Relaxed structures: P21/c La2Si2O7(001) on P-3m1 La2O3(0001)

2 cells of La2Si2O7(001) on 7 of La2O3(0001), with [110] along [5-4-10]; the film is strained by +2.8% and −4.3% in the plane and +0.4% along its normal. The learned potential PET-MAD placed the film on the substrate, for up to three pairs of terminations. DFT then relaxed up to 6 Å on each side of the interface, with the rest of the substrate held and the rest of the film rigid, and the same atoms of each slab alone.

The strained slab of P21/c La2Si2O7(001) alone (24 La, 84 O and 24 Si atoms), relaxed in r2SCAN+rVV10:
132
Lattice="-1.9621 10.1951 0 -7.8482 -6.7967 0 0 0 33.6" pbc="T T F"
O -1.961 9.497 6.659
O -7.747 0.971 6.817
La -1.478 0.764 7.404
Si -9.181 1.433 7.424
O -3.981 0.476 7.464
O -2.227 6.905 7.71
O -2.142 -1.06 8.426
La -6.383 0.526 8.423
O -4.953 -1.641 8.603
Si -3.669 -0.664 8.6
O -7.902 -1.662 8.938
O -8.705 1.976 8.98
La -2.671 5.195 8.969
La -5.565 -3.779 9.082
O -2.468 2.492 9.102
O -5.028 6.326 9.055
O -7.774 -5.666 9.307
O -7.192 4.168 9.301
O -5.188 2.412 9.438
Si -8.581 3.428 9.728
Si -3.754 1.863 9.919
O -3.833 0.224 10.005
Si -7.763 -1.744 10.538
Si -4.868 6.653 10.623
O -6.835 -2.992 11.015
O -7.207 -0.259 11.014
O -2.442 -2.06 11.069
O -3.827 5.525 11.145
O -1.366 4.73 11.172
O -8.463 3.274 11.337
O -6.324 6.298 11.274
La -1.016 2.099 11.385
La -5.852 3.731 11.39
O -3.498 2.308 11.457
O -1.351 0.033 12.428
Si -2.079 -1.407 12.517
Si -6.959 0.317 12.547
O -6.159 1.705 12.519
La -5.488 -3.069 13.256
La -2.545 5.427 13.256
O -3.399 -1.197 13.442
O -6.038 -0.722 13.361
O -8.304 0.502 13.442
O -3.095 7.774 13.361
O -7.434 -4.587 13.517
O -4.491 3.909 13.517
O -2.118 2.701 13.607
O -7.023 4.401 13.607
La -4.005 1.179 13.714
La -8.91 2.879 13.714
Si -0.742 2.902 14.432
Si -5.647 4.601 14.432
O -8.336 -2.301 14.489
O -5.394 6.195 14.489
O -5.535 -2.272 15.574
La -7.339 -0.498 15.569
O -2.592 6.224 15.574
La -4.396 7.998 15.569
O -5.439 1.205 15.724
O -2.496 9.701 15.724
O -2.891 0.479 15.949
O -7.797 2.178 15.949
O -0.803 2.209 15.906
O -5.708 3.908 15.906
Si -1.352 0.759 16.392
Si -6.257 2.458 16.392
Si -5.37 -2.458 17.168
Si -2.427 6.037 17.168
O -3.831 -2.18 17.61
O -8.736 -0.481 17.61
O -5.922 -3.908 17.653
O -2.979 4.588 17.653
O -6.189 -1.206 17.836
O -3.245 7.29 17.836
La -4.291 0.497 17.991
O -1.185 0.575 17.986
La -9.196 2.196 17.991
O -6.09 2.274 17.986
Si -5.98 -4.603 19.127
O -3.287 2.299 19.069
Si -3.037 3.893 19.127
O -8.192 3.998 19.069
La -7.622 -1.184 19.847
La -4.679 7.312 19.847
O -7.137 -3.91 20.042
O -1.663 4.098 19.951
O -4.194 4.586 20.042
O -6.568 5.797 19.951
O -3.323 -0.505 20.117
O -8.228 1.195 20.117
O -5.586 0.722 20.199
O -2.643 9.218 20.199
La -1.233 1.367 20.305
La -6.138 3.067 20.305
Si -4.656 -0.307 21.031
Si -1.713 8.189 21.031
O -5.479 -1.695 21.1
O -2.536 6.801 21.1
La -5.804 -3.759 22.18
O -8.126 -1.847 22.201
O -2.412 2.235 22.249
O -7.317 3.934 22.249
La -2.861 4.737 22.18
O -5.183 6.648 22.201
O -7.859 -5.603 22.428
O -4.916 2.893 22.428
O -4.237 0.286 22.493
O -9.142 1.985 22.493
Si -3.833 1.797 22.952
Si -8.739 3.496 22.952
Si -7.959 -1.859 23.799
Si -5.016 6.636 23.799
O -7.154 -3.214 24.271
O -4.211 5.282 24.271
O -4.535 -3.737 24.426
O -7.021 -0.655 24.392
O -1.592 4.759 24.426
O -4.078 7.841 24.392
La -1.164 1.815 24.492
O -3.584 2.079 24.504
La -6.069 3.514 24.492
O -8.489 3.778 24.504
O -4.032 -0.973 25.617
O -1.538 -0.03 25.596
O -8.937 0.726 25.617
O -6.443 1.669 25.596
Si -2.463 -1.322 25.722
Si -7.368 0.377 25.722
La -5.671 -2.236 26.021
La -2.728 6.26 26.021
O -7.074 -0.689 26.912
O -4.131 7.807 26.912

The interface (66 La, 147 O and 24 Si atoms), relaxed in r2SCAN+rVV10:
237
Lattice="-1.9621 10.1951 0 -7.8482 -6.7967 0 0 0 51.84" pbc="T T F"
O -7.849 -4.535 6.74
O -5.888 -1.136 6.74
O -1.963 -1.136 6.74
O -7.849 2.262 6.74
O -3.925 2.262 6.74
O -5.887 5.66 6.74
O -1.963 5.66 6.74
La -7.851 -2.271 7.368
La -3.927 -2.271 7.368
La -5.889 1.127 7.368
La -1.965 1.127 7.368
La -7.851 4.525 7.368
La -3.927 4.525 7.368
La -1.965 7.924 7.368
O -7.846 -6.79 8.903
O -5.883 -3.392 8.903
O -7.846 0.007 8.903
O -3.921 0.007 8.903
O -5.883 3.405 8.903
O -1.959 3.405 8.903
O -3.921 6.803 8.903
La -7.851 -4.533 10.398
La -5.889 -1.135 10.398
La -1.965 -1.135 10.398
La -7.851 2.263 10.398
La -3.927 2.263 10.398
La -5.889 5.662 10.398
La -1.965 5.662 10.398
O -7.846 -2.265 11.071
O -3.922 -2.265 11.071
O -5.884 1.134 11.071
O -1.96 1.134 11.071
O -7.846 4.532 11.071
O -3.922 4.532 11.071
O -1.96 7.93 11.071
O -7.848 -4.531 12.837
O -5.886 -1.133 12.837
O -1.962 -1.133 12.837
O -7.848 2.266 12.837
O -3.924 2.266 12.837
O -5.886 5.664 12.837
O -1.962 5.664 12.837
La -7.848 -2.266 13.495
La -3.924 -2.266 13.495
La -5.886 1.133 13.495
La -1.962 1.133 13.495
La -7.848 4.531 13.495
La -3.924 4.531 13.495
La -1.962 7.929 13.495
O -5.886 -3.398 14.986
O -7.848 0 14.986
O -3.924 0 14.986
O 0 0 14.986
O -5.886 3.398 14.986
O -1.962 3.398 14.986
O -3.924 6.797 14.986
La -7.848 -4.531 16.476
La -5.886 -1.133 16.476
La -1.962 -1.133 16.476
La -7.848 2.266 16.476
La -3.924 2.266 16.476
La -5.886 5.664 16.476
La -1.962 5.664 16.476
O -7.848 -2.266 17.134
O -3.924 -2.266 17.134
O -5.886 1.133 17.134
O -1.962 1.133 17.134
O -7.848 4.531 17.134
O -3.924 4.531 17.134
O -1.962 7.929 17.134
O -7.823 2.265 18.794
O -1.927 5.533 18.947
O -5.879 5.651 18.93
O -5.853 -1.143 18.978
O -3.936 2.311 19.003
O -7.925 -4.468 19.074
O -1.998 -1.141 19.08
La -2.019 1.138 19.538
La -1.86 7.849 19.545
La -3.962 -2.343 19.632
La -7.878 4.468 19.605
La -3.962 4.589 19.644
La -7.779 -2.178 19.686
La -5.947 1.167 19.669
O -7.872 0.303 20.946
O -3.626 6.77 21.013
O -9.546 3.155 21.149
O -5.717 -3.668 21.191
O -6.396 3.362 21.197
O -4.111 -0.089 21.269
O -1.871 1.56 21.854
O -8.189 -2.282 22.143
La -1.845 -1.058 22.066
O -3.766 4.034 22.055
La -7.667 -4.465 22.593
La -7.928 2.134 22.672
La -5.896 5.343 22.723
La -5.732 -1.282 22.776
La -2.306 5.664 22.811
O -3.615 -2.51 22.903
La -3.883 1.848 22.912
O -5.99 0.987 23.256
O -2.342 7.908 23.532
O -7.826 4.334 23.795
O -2.463 -0.005 24.205
O -6.429 -3.069 24.396
O -4.203 5.437 24.534
O -0.907 2.009 24.794
La -4.49 7.832 25.047
O -4.733 -1.216 25.143
Si -1.585 0.663 25.392
Si -5.498 -2.509 25.623
La -6.666 -5.117 25.896
O -0.385 -0.334 25.904
O -4.482 -3.756 25.99
O -2.461 0.974 26.716
La -4.772 4.597 26.775
O -6.464 -2.432 26.932
O -3.507 7.092 27.021
La -8.96 1.209 27.097
O -7.36 3.562 27.055
O -4.73 2.281 27.177
O -8.756 -1.108 27.258
O -6.674 0.288 27.411
O -2.591 3.6 27.389
Si -3.179 2.111 27.635
Si -7.2 -1.203 27.725
Si -3.779 7.097 28.62
Si -7.581 3.652 28.665
O -6.658 -5.309 28.989
O -2.834 -1.901 29.02
O -4.288 5.614 29.001
O -8.217 2.233 29.102
O -3.169 1.727 29.214
O -7.169 -1.534 29.305
La -5.61 1.259 29.329
O -2.307 7.275 29.266
O -6.155 3.77 29.358
La -1.758 4.661 29.361
O -0.678 2.845 30.41
Si -7.252 -4.924 30.505
Si -3.349 -1.51 30.527
O -4.618 -0.525 30.499
La -9.339 1.585 31.235
La -5.415 4.984 31.235
O -7.737 -6.226 31.339
O -3.813 -2.828 31.339
O -6.087 -4.249 31.421
O -2.163 -0.85 31.421
O -6.968 0.898 31.495
O -3.044 4.297 31.495
O -8.724 -1.104 31.586
O -4.8 2.294 31.586
La -6.406 -1.817 31.692
La -2.482 1.582 31.692
Si -6.151 1.97 32.41
Si -2.227 5.369 32.41
O -6.978 3.356 32.467
O -3.054 6.754 32.467
La -6.612 -5.536 33.547
La -2.688 -2.137 33.547
O -9.591 2.343 33.552
O -5.666 5.741 33.552
O -5.085 -1.261 33.702
O -1.16 2.138 33.702
O -7.18 -2.88 33.927
O -3.256 0.518 33.927
O -5.838 1.349 33.884
O -1.914 4.747 33.884
Si -4.79 0.206 34.37
Si -0.865 3.605 34.37
Si -5.751 5.507 35.146
Si -1.826 8.905 35.146
O -8.624 0.968 35.632
O -4.7 4.366 35.632
O -7.283 5.195 35.588
O -3.359 8.593 35.588
O -9.379 3.575 35.814
O -5.455 6.973 35.814
La -5.887 -2.344 35.969
O -4.877 -0.027 35.964
La -1.963 1.054 35.969
O -0.952 3.372 35.964
O -7.489 -1.044 37.047
O -3.565 2.354 37.047
Si -8.312 0.344 37.105
Si -4.388 3.743 37.105
La -8.057 4.128 37.825
La -4.133 7.527 37.825
O -5.74 3.422 37.929
O -1.816 6.821 37.929
O -7.495 1.416 38.02
O -3.571 4.815 38.02
O -6.415 -3.634 38.095
O -2.491 -0.235 38.095
O -4.768 -1.655 38.177
O -0.844 1.744 38.177
La -5.125 0.727 38.284
La -1.201 4.126 38.284
Si -5.25 -2.955 39.009
Si -1.326 0.443 39.009
O -5.933 6.257 39.078
O -2.009 9.655 39.078
La -8.868 1.074 40.184
O -7.391 3.965 40.218
La -4.944 4.472 40.184
O -3.467 7.363 40.218
O -8.305 -1.587 40.334
O -4.381 1.812 40.334
O -6.332 0.053 40.428
O -2.408 3.451 40.428
O -5.814 -2.581 40.497
O -1.89 0.818 40.497
Si -6.817 -1.399 40.952
Si -2.893 1.999 40.952
Si -7.425 3.651 41.817
Si -3.501 7.049 41.817
O -7.885 2.113 42.059
O -3.961 5.511 42.059
O -5.852 3.55 42.262
O -1.928 6.948 42.262
La -5.626 1.221 42.379
La -1.702 4.62 42.379
O -6.312 -5.399 42.592
O -2.388 -2.001 42.592
O -7.006 -1.321 42.565
O -3.081 2.078 42.565
O -8.243 -3.792 43.615
O -4.319 -0.394 43.615
Si -7.234 -5.112 43.903
Si -3.31 -1.713 43.903
O -4.24 -2.969 44.22
O -0.316 0.43 44.22
La -6.259 -2.413 44.546
La -2.335 0.986 44.546
O -6.374 -4.523 45.13
O -2.45 -1.124 45.13

The strained slab of P21/c La2Si2O7(001) alone (24 La, 84 O and 24 Si atoms), relaxed in r2SCAN+rVV10:
132
Lattice="-1.9621 10.1951 0 -7.8482 -6.7967 0 0 0 34.56" pbc="T T F"
O -4.671 -2.448 6.9
La -4.487 7.729 7.392
O -1.327 1.689 7.508
O -6.423 -4.329 7.721
O -3.073 -0.4 7.693
Si -5.277 -3.303 8.101
Si -1.735 0.305 8.187
O -2.548 9.319 8.199
O -5.904 6.154 8.727
La -8.055 -4.11 9.136
O -5.963 -2.375 9.355
La -8.939 1.221 9.537
O -3.396 6.963 9.453
O -8.479 -1.647 9.63
O -7.48 3.429 9.551
La -5.048 4.203 9.634
O -1.923 0.785 9.807
O -4.559 1.865 9.838
O -6.755 0.258 9.866
Si -6.957 -1.318 10.126
O -2.522 3.334 10.149
Si -3.053 1.815 10.42
Si -3.732 6.973 11.037
Si -7.684 3.587 11.129
O -6.718 -5.352 11.514
O -2.77 -2.041 11.545
O -4.22 5.497 11.521
O -6.994 -1.552 11.749
O -8.272 2.186 11.675
O -2.247 7.148 11.715
O -6.201 3.737 11.78
La -5.672 1.074 11.897
La -1.671 4.707 11.905
O -3.209 1.507 11.986
O -0.659 2.803 12.914
Si -7.261 -5.001 13.046
Si -3.32 -1.622 13.035
O -4.617 -0.666 13.025
La -9.338 1.498 13.769
La -5.414 4.897 13.769
O -7.736 -6.313 13.873
O -3.812 -2.915 13.873
O -6.086 -4.336 13.955
O -2.162 -0.937 13.955
O -6.967 0.811 14.03
O -3.043 4.21 14.03
O -8.723 -1.191 14.12
O -4.798 2.207 14.12
La -6.405 -1.904 14.227
La -2.481 1.494 14.227
Si -6.15 1.883 14.945
Si -2.226 5.281 14.945
O -6.977 3.269 15.002
O -3.053 6.667 15.002
La -6.611 -5.623 16.082
La -2.687 -2.224 16.082
O -5.665 5.654 16.087
O -1.741 9.053 16.087
O -5.083 -1.348 16.237
O -1.159 2.05 16.237
O -5.837 1.262 16.419
O -1.913 4.66 16.419
O -7.179 -2.967 16.462
O -3.255 0.431 16.462
Si -4.788 0.119 16.905
Si -0.864 3.518 16.905
Si -5.749 5.42 17.68
Si -1.825 8.818 17.68
O -7.282 5.107 18.123
O -3.358 8.506 18.123
O -8.623 0.881 18.166
O -4.699 4.279 18.166
O -9.378 3.488 18.349
O -5.454 6.886 18.349
La -5.886 -2.431 18.504
O -4.875 -0.114 18.499
La -1.962 0.967 18.504
O -0.951 3.284 18.499
O -7.488 -1.131 19.582
Si -8.311 0.257 19.64
O -3.564 2.267 19.582
Si -4.387 3.655 19.64
La -8.056 4.041 20.36
La -4.131 7.44 20.36
O -5.739 3.335 20.464
O -1.815 6.734 20.464
O -6.414 -3.721 20.63
O -2.49 -0.322 20.63
O -7.494 1.329 20.555
O -3.57 4.728 20.555
O -4.767 -1.742 20.712
O -0.843 1.657 20.712
La -5.124 0.64 20.818
La -1.2 4.039 20.818
Si -5.249 -3.042 21.544
Si -1.325 0.356 21.544
O -5.932 6.17 21.613
O -2.008 9.568 21.613
La -8.867 0.986 22.718
La -4.943 4.385 22.718
O -7.39 3.878 22.752
O -3.466 7.276 22.752
O -8.304 -1.674 22.868
O -4.38 1.725 22.868
O -5.813 -2.668 23.032
O -6.331 -0.034 22.962
O -1.889 0.73 23.032
O -2.406 3.364 22.962
Si -6.816 -1.486 23.487
Si -2.892 1.912 23.487
Si -7.423 3.564 24.352
Si -3.499 6.962 24.352
O -7.884 2.025 24.593
O -3.96 5.424 24.593
O -5.851 3.463 24.797
O -1.927 6.861 24.797
La -5.625 1.134 24.913
La -1.701 4.532 24.913
O -7.005 -1.408 25.099
O -3.08 1.991 25.099
O -8.273 4.709 25.126
O -4.348 8.107 25.126
O -8.242 -3.88 26.15
O -4.318 -0.481 26.15
Si -7.233 -5.199 26.438
Si -3.309 -1.801 26.438
O -4.239 -3.056 26.755
O -0.315 0.343 26.755
La -6.258 -2.5 27.081
La -2.334 0.899 27.081
O -6.373 -4.61 27.664
O -2.449 -1.211 27.664
